Relaxed structures: amorphous Hf66Zr24Al10 oxynitride with 16% N

A learned potential made each cell by melting and quenching, and DFT then relaxed it at 0 K.

A cell of the glass, with its volume free (Al4Hf23N10O53Zr8), relaxed in r2SCAN+rVV10:
98
Lattice="10.5465 0 0 0 10.5465 0 0 0 10.5465" pbc="T T T"
O 0.367 10.079 0.068
Hf 9.797 1.322 0.204
O 3.281 1.576 0.167
O 8.46 5.063 0.275
O 3.149 9.167 0.399
Al 4.468 5.186 0.54
O 9.543 8.031 0.745
O 5.623 2.225 0.897
O 0.268 3.15 0.894
Hf 1.235 8.272 0.893
Hf 7.273 3.487 1.19
N 3.135 4.017 1.317
Hf 7.53 8.869 1.272
Al 4.642 9.481 1.335
N 0.941 6.337 1.385
O 4.015 6.643 1.593
O 5.901 4.927 1.672
Hf 9.428 6.1 1.745
O 7.588 7.01 2.037
O 10.174 0.963 2.181
Zr 3.968 2.281 2.17
O 4.115 0.166 2.45
O 7.741 1.931 2.394
O 5.761 8.624 2.367
O 8.97 4.113 2.65
Hf 2.432 5.6 2.568
O 1.228 9.264 2.7
O 8.172 9.882 2.804
Hf 0.234 2.77 2.86
O 2.075 1.757 3.005
Zr 5.737 6.652 3.016
O 5.408 2.544 3.617
O 1.384 4.203 3.613
Hf 10.052 9.983 3.587
O 9.53 6.254 3.765
Zr 2.653 10.544 3.927
Zr 7.036 1.163 4.036
O 4.104 5.421 3.983
O 6.801 5.218 4.271
O 1.69 6.593 4.288
Hf 8.704 4.573 4.665
O 4.969 7.701 4.7
O 10.083 2.887 4.841
O 8.919 0.531 4.976
Hf 5.266 4.026 5.016
O 9.816 8.531 4.971
O 0.911 0.174 5.118
Al 0.059 6.88 5.084
O 2.791 8.856 5.146
O 6.637 9.964 5.131
N 4.076 0.638 5.302
O 3.283 3.28 5.277
O 7.294 2.848 5.387
Hf 3.285 6.757 5.545
Hf 1.382 3.998 5.667
O 10.217 5.27 5.915
O 7.646 7.416 5.916
Hf 4.827 9.358 5.873
Hf 8.289 9.287 6.211
Hf 10.051 1.362 6.542
O 5.143 5.788 6.47
O 0.929 7.399 6.611
O 1.38 2.265 6.724
Hf 3.419 1.855 6.801
Hf 1.575 9.294 6.833
O 5.177 3.182 6.914
N 2.496 5.256 6.913
O 7.88 0.71 7.309
O 3.422 7.873 7.269
Hf 7.162 2.687 7.491
Zr 6.818 6.727 7.534
N 10.247 10.012 7.504
O 9.253 2.905 7.586
N 5.678 9.11 7.706
N 7.428 4.793 7.819
N 2.947 10.514 7.902
Zr 4.262 4.879 8.103
O 8.029 8.542 8.233
Hf 1.302 6.313 8.359
O 3.344 2.931 8.684
O 9.777 6.597 8.746
O 5.855 1.551 8.759
O 0.616 4.447 8.949
Hf 6.825 10.301 8.922
Hf 9.127 4.577 8.98
O 5.234 6.625 9.066
Zr 4.29 8.411 9.051
N 1.422 8.256 9.211
Hf 9.843 8.739 9.176
O 0.802 1.746 9.49
O 2.912 5.469 9.635
Zr 2.12 0.197 9.709
O 5.252 4.12 9.829
Al 4.758 2.386 9.874
O 8.318 2.644 10.076
Hf 1.898 3.505 10.175
O 8.458 10.238 10.249
N 5.799 9.41 10.463

A cell of the glass, with its volume free (Al3Hf24N11O54Zr9), relaxed in r2SCAN+rVV10:
101
Lattice="10.8166 0 0 0 10.8166 0 0 0 10.8166" pbc="T T T"
Zr 3.456 3.344 0.134
Zr 6.04 9.302 0.139
Hf 8.477 1.282 0.217
O 4.116 9.91 0.319
O 7.62 3.231 0.377
Hf 0.947 6.915 0.447
N 1.55 2.731 0.523
O 0.276 5.038 0.482
N 3.476 5.298 0.56
O 7.936 8.476 0.846
O 0.943 10.22 1.129
Hf 9.771 9.331 1.171
O 5.056 2.572 1.268
Hf 7.446 6.508 1.32
O 9.877 2.187 1.496
O 5.64 7.606 1.636
Zr 2.701 9.383 1.626
Al 6.577 3.431 1.778
O 8.681 0.064 1.946
O 8.933 5.244 1.869
Zr 0.293 3.726 2.025
O 6.129 5.087 2.084
O 3.191 0.514 2.214
O 2.522 7.299 2.199
O 10.687 7.784 2.234
O 5.937 10.058 2.245
Hf 4.297 6.05 2.409
Zr 5.176 1.058 2.647
N 7.014 2.339 3.201
O 0.672 5.412 3.295
O 7.855 7.209 3.301
Zr 9.168 1.438 3.399
O 3.76 4.55 3.528
O 1.42 2.77 3.565
Hf 6.323 8.598 3.614
Hf 9.275 5.817 3.73
O 2.095 9.414 3.682
Hf 2.045 0.855 3.884
O 9.643 3.53 3.881
Hf 1.22 7.506 3.872
O 10.776 0.394 4.149
O 4.817 7.201 4.094
N 4.13 1.584 4.349
O 7.65 9.707 4.607
Al 4.014 3.376 4.755
O 4.909 9.624 4.811
Hf 7.4 3.333 5.091
O 10.788 8.439 5.099
Zr 0.972 4.111 5.243
O 8.003 5.229 5.165
O 8.421 1.496 5.352
O 10.498 5.909 5.423
O 2.256 6.879 5.541
O 5.523 3.607 5.768
Zr 4.114 7.95 5.943
Hf 4.402 0.347 6.016
N 2.129 0.503 5.968
Hf 0.324 10.121 5.978
Al 7.879 10.705 5.964
N 2.795 3.579 6.149
O 0.249 2.45 6.215
O 5.896 7.712 6.673
O 6.43 0.497 6.803
O 8.381 3.401 6.919
Hf 9.251 5.354 7.016
O 3.694 9.633 7.065
N 9.392 10.58 7.075
O 0.523 4.822 7.311
Hf 1.06 6.996 7.364
Hf 9.555 1.849 7.491
Hf 2.005 1.97 7.466
Hf 4.397 3.822 7.606
O 4.231 1.638 7.656
O 0.748 9.034 7.732
O 7.403 5.524 7.809
O 9.769 7.163 7.76
O 3.029 7.551 7.897
O 4.827 5.648 8.211
Hf 6.44 7.128 8.46
Hf 6.086 1.098 8.73
Zr 9.583 9.08 8.73
N 0.331 2.099 8.786
O 8.058 1.859 8.985
N 2.831 3.738 8.967
O 9.497 4.421 9.02
O 7.603 8.694 9.013
O 5.271 10.16 9.027
O 5.732 3.127 9.066
Hf 3.405 9.384 9.079
O 2.326 0.327 9.235
N 1.347 6.213 9.295
Hf 7.559 4.127 9.356
Hf 0.702 4.227 9.427
Hf 3.43 6.274 9.55
O 4.953 7.778 9.756
N 9.782 10.698 10.227
O 7.04 5.883 10.258
O 10.347 8.069 10.443
Hf 0.879 0.95 10.453
O 2.434 8.177 10.571
O 6.67 0.488 10.72

A cell of the glass, with its volume free (Al4Hf23N10O55Zr9), relaxed in r2SCAN+rVV10:
101
Lattice="10.7193 0 0 0 10.7193 0 0 0 10.7193" pbc="T T T"
Hf 8.081 8.745 0.015
O 7.835 4.909 0.113
Hf 0.591 9.139 0.302
Hf 3.315 6.664 0.447
O 7.758 10.688 0.559
Hf 4.15 3.551 0.83
O 3.849 0.728 0.869
Zr 5.928 0.883 0.857
N 1.395 7.401 1.265
O 7.364 2.371 1.43
O 4.276 8.229 1.386
O 0.387 1.693 1.476
O 9.62 9.285 1.473
Hf 0.711 5.49 1.622
Al 7.689 5.806 1.635
N 1.983 9.989 1.586
N 2.876 5.088 1.745
N 7.25 7.674 1.666
Zr 9.054 1.106 1.777
O 9.484 6.306 1.834
O 5.416 4.627 2.239
O 5.002 2.236 2.328
O 5.674 10.384 2.652
Hf 3.596 0.435 2.819
Al 6.543 3.336 2.819
O 9.324 2.624 3.027
O 7.775 4.687 2.987
Hf 9.053 7.852 3.092
Hf 5.819 8.318 3.06
Zr 1.691 8.529 3.082
Al 4.036 5.307 3.189
Zr 0.69 2.428 3.397
N 0.456 4.455 3.426
O 8.374 10.682 3.528
O 2.635 1.987 3.584
Al 9.3 4.369 3.846
O 4.876 6.737 3.848
O 2.114 6.752 3.939
O 10.588 8.93 4.023
O 3.286 9.431 3.956
O 7.446 7.645 4.22
O 6.811 2.555 4.398
Hf 6.626 0.545 4.522
O 9.573 6.208 4.508
O 4.527 0.809 4.747
O 10.653 1.21 4.783
N 3.696 4.588 4.909
Hf 1.663 5.227 5.06
O 5.837 9.342 5.09
Hf 9.572 10.282 5.389
O 9.206 3.668 5.511
Zr 3.569 2.456 5.629
O 1.486 3.223 5.662
O 6.831 5.065 5.779
Hf 5.032 6.076 5.818
Hf 3.826 9.78 5.9
Zr 8.387 6.533 6.097
N 7.792 0.348 6.201
O 4 7.747 6.325
O 8.797 8.541 6.292
O 2.653 0.71 6.504
Hf 10.534 2.432 6.547
Zr 7.302 3.164 6.523
O 5.504 2.254 6.599
O 2.018 8.994 6.912
O 1.682 5.774 7.025
Hf 6.924 9.302 7.034
O 6.484 7.213 7.116
N 10.414 0.4 7.154
O 5.137 10.242 7.417
O 3.543 2.906 7.719
O 4.216 5.603 7.689
O 9.321 5.848 7.73
O 8.923 2.654 7.792
Hf 2.787 7.362 7.965
Hf 1.498 10.541 8.065
O 0.831 2.94 8.296
O 6.801 4.371 8.387
Zr 4.898 1.381 8.479
Hf 2.394 4.298 8.458
Hf 8.942 0.663 8.631
O 7.011 1.488 8.648
O 7.963 9.613 8.778
Hf 5.815 6.128 8.972
O 3.085 0.468 9.147
O 4.33 7.715 9.389
O 2.254 6.066 9.525
O 1.986 8.845 9.455
O 0.074 0.062 9.712
Hf 9.295 5.974 9.668
O 7.433 7.093 9.665
Hf 7.36 3.114 9.918
O 5.466 10.318 10.046
O 9.863 7.834 10.073
N 5.414 2.534 10.25
O 9.158 2.022 10.303
O 2.495 3.292 10.318
Zr 0.465 2.686 10.36
O 4.772 5.27 10.476
Hf 3.642 9.714 10.533
N 10.68 4.612 10.614

A cell of the glass, with its volume free (Al4Hf24N10O55Zr8), relaxed in r2SCAN+rVV10:
101
Lattice="10.7343 0 0 0 10.7343 0 0 0 10.7343" pbc="T T T"
O 5.88 1.023 0.022
O 8.182 10.374 0.384
Al 7.606 7.3 0.477
O 6.427 8.672 0.535
O 4.224 3.363 0.709
N 8.465 2.601 0.756
Hf 1.613 0.009 0.879
O 6.563 4.299 0.908
Hf 4.731 5.379 1.108
O 4.122 7.405 1.135
O 10.451 9.998 1.198
N 0.479 1.845 1.298
Al 2.295 7.24 1.284
Hf 6.186 2.344 1.378
Hf 2.268 3.102 1.514
O 0.486 6.75 1.475
O 3.1 1.209 1.64
O 2.57 5.224 1.563
Hf 9.237 0.951 1.714
O 1.971 9.071 1.839
Hf 8.63 4.42 1.918
O 8.062 6.423 1.969
O 7.207 0.952 2.42
Hf 6.801 9.69 2.361
O 4.848 9.941 2.564
Zr 0.062 8.482 2.779
O 10.251 4.087 3.039
O 5.002 5.669 3.038
O 8.755 9.063 3.08
O 2.369 7.129 3.206
O 7.375 3.475 3.258
O 5.155 2.297 3.354
O 1.916 3.517 3.449
Hf 1.13 5.513 3.398
O 6.333 7.981 3.355
Zr 3.764 0.636 3.541
Hf 4.256 7.978 3.464
N 9.367 1.199 3.806
N 10.135 6.765 3.89
O 1.669 0.837 4.004
Hf 8.072 7.208 4.073
Zr 0.288 2.392 4.268
Zr 5.676 4.311 4.352
O 3.313 9.517 4.443
Hf 7.325 1.656 4.474
O 7.032 10.411 4.46
N 0.264 9.214 4.654
O 7.264 5.552 4.984
Hf 9.099 10.152 5.119
O 4.469 7.181 5.254
O 3.742 1.116 5.543
O 4.003 4.506 5.46
N 1.375 5.69 5.456
Hf 1.847 10.193 5.624
Zr 10.733 7.395 5.822
O 9.668 3.3 5.921
N 8.591 8.21 5.892
O 1.399 2.804 6.044
N 6.413 3.069 5.985
O 0.005 0.404 6.328
O 8.171 0.964 6.278
Hf 3.308 2.847 6.355
Hf 3.176 6.35 6.396
O 1.875 8.106 6.434
Hf 8.075 4.486 6.516
O 9.635 5.803 6.764
Hf 0.59 4.573 7.053
Zr 9.658 1.629 7.471
O 2.709 10.231 7.519
Al 6.367 2.329 7.709
O 2.773 4.498 7.653
Zr 8.205 7.822 7.935
O 5.825 0.672 8.071
O 7.473 5.715 8.069
O 3.622 7.417 8.112
O 7.997 3.031 8.195
O 10.566 8.556 8.175
Al 4.078 0.275 8.308
O 3.524 1.999 8.253
O 10.688 3.187 8.365
O 0.835 6.067 8.409
Hf 1.888 8.567 8.499
O 8.292 9.919 8.494
O 6.364 8.286 8.627
O 5.645 3.495 8.934
Hf 3.566 3.772 9.39
O 9.866 1.08 9.451
O 4.364 9.725 9.573
Hf 7.35 4.497 9.688
Hf 6.596 10.204 9.705
Hf 4.77 7.636 9.764
Hf 9.829 9.753 9.841
O 1.243 10.152 9.771
O 4.039 5.622 9.897
N 9.025 7.713 10.093
Zr 10.678 6.444 10.178
Hf 10.357 2.894 10.347
O 1.714 3.516 10.312
O 1.921 7.565 10.279
O 6.353 6.294 10.433
N 9.386 4.82 10.542

A cell of the glass, with its volume free (Al3Hf24N11O54Zr9), relaxed in r2SCAN+rVV10:
101
Lattice="11.0345 0 0 0 11.0345 0 0 0 11.0345" pbc="T T T"
O 1.154 2.132 0.016
Zr 1.69 0.015 0.079
Hf 3.301 2.889 0.077
O 0.473 9.429 0.247
Hf 5.288 0.228 0.301
O 6.9 6.601 0.254
O 4.184 7.66 0.302
O 9.75 2.337 0.752
O 5.193 2.193 0.885
Hf 7.722 2.259 0.911
N 3.682 4.716 0.963
O 9.055 9.284 1.142
O 5.914 9.4 1.147
Hf 10.964 6.006 1.22
N 3.338 10.39 1.288
O 9.009 5.412 1.583
Al 4.227 8.84 1.551
O 0.637 0.296 1.941
O 0.779 4.325 2.036
N 2.609 2.281 2.119
O 6.84 0.691 2.165
Zr 0.344 2.365 2.186
Hf 10.839 9.41 2.234
O 7.107 3.443 2.525
O 0.481 7.493 2.526
Hf 7.66 9.778 2.636
Hf 2.858 4.316 2.69
Hf 7.261 5.718 2.749
Hf 2.657 0.265 3.029
O 7.222 7.746 3.094
Hf 5.545 2.168 3.171
O 3.946 8.331 3.18
O 9.852 2.129 3.567
O 5.351 5.926 3.575
N 9.469 10.139 3.613
O 1.426 9.698 3.723
O 4.391 0.607 3.848
O 2.062 5.723 3.899
Hf 2.171 7.72 4.002
O 4.198 3.524 4.129
O 6.405 9.844 4.174
O 1.396 1.364 4.314
N 7.944 5.107 4.492
Hf 5.553 7.968 4.492
Zr 10.615 0.377 4.708
Zr 8.3 3.052 4.673
N 6.675 1.855 4.806
O 0.998 3.79 5.447
Hf 4.898 5.133 5.456
Hf 5.722 0.098 5.61
N 3.555 6.919 5.593
O 0.939 7.543 5.577
Hf 2.621 2.436 5.719
O 4.775 9.253 5.907
O 6.151 6.771 6.036
Zr 1.804 5.62 6.144
O 9.984 1.556 6.21
O 4.054 1.069 6.421
O 8.83 7.472 6.429
O 10.879 10.18 6.387
O 8.902 3.881 6.483
Hf 7.874 5.738 6.508
N 3.34 4.239 6.604
Hf 10.548 8.231 6.708
O 6.207 4.296 6.76
O 7.025 10.53 6.928
Zr 10.753 3.484 7.051
N 1.625 1.802 7.333
N 0.118 5.465 7.422
Zr 3.931 8.079 7.391
Hf 10.925 0.575 7.899
O 3.117 9.764 7.903
Hf 3.177 0.673 8.247
O 7.26 1.875 8.303
Al 3.618 3.914 8.353
O 2.48 6.655 8.413
O 7.838 5.309 8.592
O 11.013 8.203 8.603
O 4.501 2.434 8.734
Hf 6.475 3.606 8.664
O 10.36 2.368 8.785
Zr 7.415 10.977 8.779
O 5.066 7.422 8.898
O 9.495 10.709 8.993
O 1.303 11.004 9.166
O 4.853 4.846 9.27
Hf 0.532 6.295 9.257
O 2.415 4.108 9.625
O 7.81 8.844 9.564
O 5.535 10.237 9.607
Zr 9.739 8.944 10.228
O 3.472 0.871 10.331
Hf 3.534 6.032 10.34
Al 10.735 2.9 10.379
O 10.551 4.624 10.379
Hf 6.094 8.212 10.357
Hf 8.413 5.565 10.532
O 7.444 3.68 10.587
N 9.97 6.96 10.602
O 7.232 0.757 10.743
O 1.58 6.351 11.03

A cell of the glass, with its volume free (Al4Hf23N10O53Zr8), relaxed in r2SCAN+rVV10:
98
Lattice="10.8139 0 0 0 10.8139 0 0 0 10.8139" pbc="T T T"
O 3.082 5.446 0.046
O 3.432 2.596 0.15
N 8.709 8.914 0.096
Hf 10.463 1.876 0.166
Al 7.437 4.001 0.707
O 6.237 10.673 0.682
N 3.654 10.756 0.843
O 1.331 1.126 0.892
Hf 10.148 5.016 0.91
Hf 2.09 6.957 0.879
O 5.71 4.56 1.033
N 0.84 8.685 0.996
N 8.261 5.893 1.204
O 9.065 0.966 1.318
O 6.541 8.17 1.496
Hf 7.961 10.089 1.499
Al 2.908 1.597 1.554
Zr 4.821 9.366 1.786
O 10.451 3.237 1.896
O 0.993 5.601 2.062
O 3.435 7.921 2.134
O 4.646 1.949 2.272
O 7.488 3.26 2.335
Hf 0.18 9.35 2.766
N 9.019 8.643 2.891
Hf 5.283 4.014 2.957
Hf 7.934 6.826 3.007
O 2.251 2.107 3.169
O 3.406 4.505 3.206
Zr 8.822 2.06 3.267
Hf 1.409 4.032 3.284
O 7.469 0.288 3.404
O 1.802 10.344 3.61
O 4.491 9.953 3.691
O 10.035 0.177 3.807
O 6.256 5.68 3.784
O 1.083 7.893 3.815
Zr 4.171 1.151 4.246
O 9.332 5.791 4.195
O 6.824 8.167 4.285
N 10.678 2.926 4.418
Hf 2.927 8.692 4.383
O 5.318 2.754 4.53
Hf 8.247 9.66 4.587
Hf 0.88 1.122 4.677
O 1.28 5.17 4.992
Al 5.804 6.913 5.01
N 8.012 2.84 5.12
O 4.039 7.086 5.072
Hf 0.016 6.914 5.25
O 2.711 1.495 5.615
Hf 9.505 4.074 5.61
O 9.555 8.386 5.625
O 2.832 9.679 6.055
O 5.162 0.775 6.168
Zr 6.357 2.603 6.264
Hf 2.824 5.567 6.337
O 0.028 0.683 6.355
O 4.54 4.479 6.392
O 1.646 7.359 6.467
O 7.482 9.633 6.457
O 6.657 6.705 6.581
O 9.873 6.002 6.814
Hf 3.337 0.561 7.389
Zr 8.402 7.818 7.389
O 9.65 3.612 7.596
O 6.971 4.006 7.65
O 7.238 1.323 7.72
O 3.849 6.611 7.772
O 4.517 9.421 7.808
O 1.593 4.953 7.923
Hf 5.565 5.487 7.851
Hf 2.841 8.396 7.878
Hf 6.275 10.303 7.882
O 9.945 9.08 8.131
Hf 10.792 0.051 8.176
O 2.351 2.084 8.254
N 1.931 10.23 8.494
Hf 10.382 5.149 8.692
Hf 8.153 2.78 8.845
O 7.042 8.684 8.818
O 4.864 0.856 8.908
O 9.678 1.505 9.112
O 4.541 4.154 9.113
N 8.95 6.75 9.137
Zr 2.512 3.649 9.381
O 5.839 6.287 9.766
O 2.6 8.11 9.948
Zr 10.312 8.327 10.063
O 0.656 3.685 10.235
O 0.001 10.547 10.235
N 8.991 3.964 10.329
O 6.79 2.587 10.446
O 0.346 6.318 10.423
Hf 7.454 7.334 10.524
Al 4.741 5.151 10.556
Zr 1.979 10.092 10.63
Hf 5.144 1.431 10.776
